Relaxed point defects in BaP10 (Cmc21)

Each is one defect in a periodic cell, named by the atoms that it adds and removes. Nearby atoms may have rearranged, and its site needn't be the most stable one. Unless it was free, the lattice is the bulk crystal's, which may come from another functional.

P in place of one Ba atom (Ba5P61, charge +2, atomic moments summing to 0.5 μB), loosely relaxed in r2SCAN:
66
Lattice="-9.7266 -6.4331 0 9.7266 -6.4331 0 0 0 12.1216" pbc="T T T"
Ba -3.212 -4.18 0.044
Ba 2.947 -3.914 0.266
P -0.073 -2.144 0.859
P -3.444 -8.88 0.991
P 3.458 -8.753 1.017
P 8.052 -5.916 2.242
P 4.822 -6.053 2.343
P -8.061 -5.924 2.253
P -1.602 -6.261 2.383
P 1.578 -6.238 2.407
P -4.85 -6.111 2.352
P -0.015 -0.888 2.608
P -6.553 -7.493 2.708
P 6.507 -7.465 2.672
P -3.305 -7.639 2.784
P -0.004 -7.726 2.865
P 3.293 -7.573 2.853
P -1.67 -11.123 4.131
P 1.678 -11.13 4.145
P -1.596 -4.875 4.152
P 1.598 -4.873 4.181
P -4.877 -4.786 4.166
P 4.867 -4.757 4.181
P -6.536 -7.772 4.844
P 6.516 -7.777 4.805
P 0.005 -7.84 5.016
P -6.499 -5.685 5.343
P 6.5 -5.693 5.308
P -0.005 -11.893 5.393
P -0.007 -5.733 5.414
P -3.25 -5.547 5.467
P 3.261 -5.535 5.496
Ba 0.045 -2.376 5.819
Ba -3.302 -8.777 6.087
Ba 3.307 -8.811 6.133
P -0.069 -10.436 7.062
P -3.204 -4.036 7.056
P 3.259 -3.984 7.053
P 8.037 -7.007 8.147
P -8.004 -6.789 8.278
P -4.846 -6.727 8.393
P -1.593 -6.788 8.472
P 1.662 -6.699 8.519
P 4.818 -6.673 8.451
P -0.075 -11.991 8.593
P 6.598 -5.393 8.583
P -3.217 -5.298 8.838
P -6.468 -5.247 8.786
P 3.246 -5.17 8.887
P -0.011 -5.318 8.964
P -1.656 -1.839 10.005
P 1.683 -1.624 10.087
P -1.581 -8.203 10.234
P -4.893 -8.091 10.178
P 1.675 -8.116 10.271
P 4.888 -7.974 10.286
P -0.471 -11.485 10.799
P 6.965 -5.148 10.764
P -6.568 -5.053 10.92
P -0.049 -5.251 11.118
P -0.06 -0.884 11.181
P 6.649 -7.264 11.334
P -6.501 -7.146 11.371
P -3.246 -7.405 11.511
P 0.011 -7.375 11.512
P 3.257 -7.208 11.588

P in place of one Ba atom (Ba5P61, charge -2, atomic moments summing to 0.3 μB), loosely relaxed in r2SCAN:
66
Lattice="-9.7266 -6.4331 0 9.7266 -6.4331 0 0 0 12.1216" pbc="T T T"
Ba 3.04 -3.95 0.135
P -0.015 -2.331 0.904
P -3.315 -8.864 0.965
P 3.267 -8.822 1.009
P -8.121 -6.069 2.151
P 7.882 -6.157 2.277
P -4.895 -6.11 2.292
P -1.646 -6.128 2.328
P 4.863 -6.167 2.39
P 1.603 -6.125 2.373
P -0.058 -1.038 2.634
P -6.55 -7.554 2.679
P -3.293 -7.581 2.714
P -0.026 -7.58 2.739
P 3.214 -7.596 2.79
P 6.42 -7.68 2.9
P -1.699 -11.25 4.046
P 1.624 -11.181 3.971
P -4.906 -4.779 4.099
P -1.626 -4.786 4.127
P 1.592 -4.801 4.183
P 4.869 -4.808 4.162
P -6.542 -7.76 4.826
P -0.038 -7.768 4.885
P 6.413 -7.776 5.047
P -6.555 -5.655 5.248
P 0.01 -11.976 5.255
P -0.039 -5.677 5.359
P 6.491 -5.651 5.375
P -3.274 -5.547 5.409
P 3.235 -5.531 5.498
Ba -3.22 -8.804 6.009
Ba -0.004 -2.309 6.005
Ba 3.175 -8.822 6.13
P 0.039 -10.462 6.82
P -3.223 -4.072 7.032
P 3.234 -3.98 7.049
P -4.821 -6.802 8.346
P 8.181 -6.71 8.269
P -8.076 -6.645 8.323
P -1.556 -6.845 8.399
P 1.723 -6.727 8.486
P 4.988 -6.556 8.496
P 0.056 -11.579 8.661
P -6.388 -5.259 8.732
P -3.187 -5.378 8.782
P 0.024 -5.352 8.86
P 3.283 -5.17 8.883
P 6.675 -5.195 8.865
P -1.632 -1.736 9.898
P 1.654 -1.492 10.145
P -1.574 -8.218 10.19
P -4.904 -8.1 10.176
P 1.691 -8.124 10.239
P 4.892 -7.975 10.222
P -6.361 -4.993 10.857
P -0.032 -5.238 11.007
P 6.97 -5.255 11.111
P -0.118 -0.906 11.342
P 0.018 -7.356 11.441
P 6.615 -7.38 11.391
P -6.462 -7.069 11.366
P -3.225 -7.405 11.466
P -0.597 -11.721 11.65
P 3.27 -7.277 11.587
Ba -3.221 -4.152 12.087
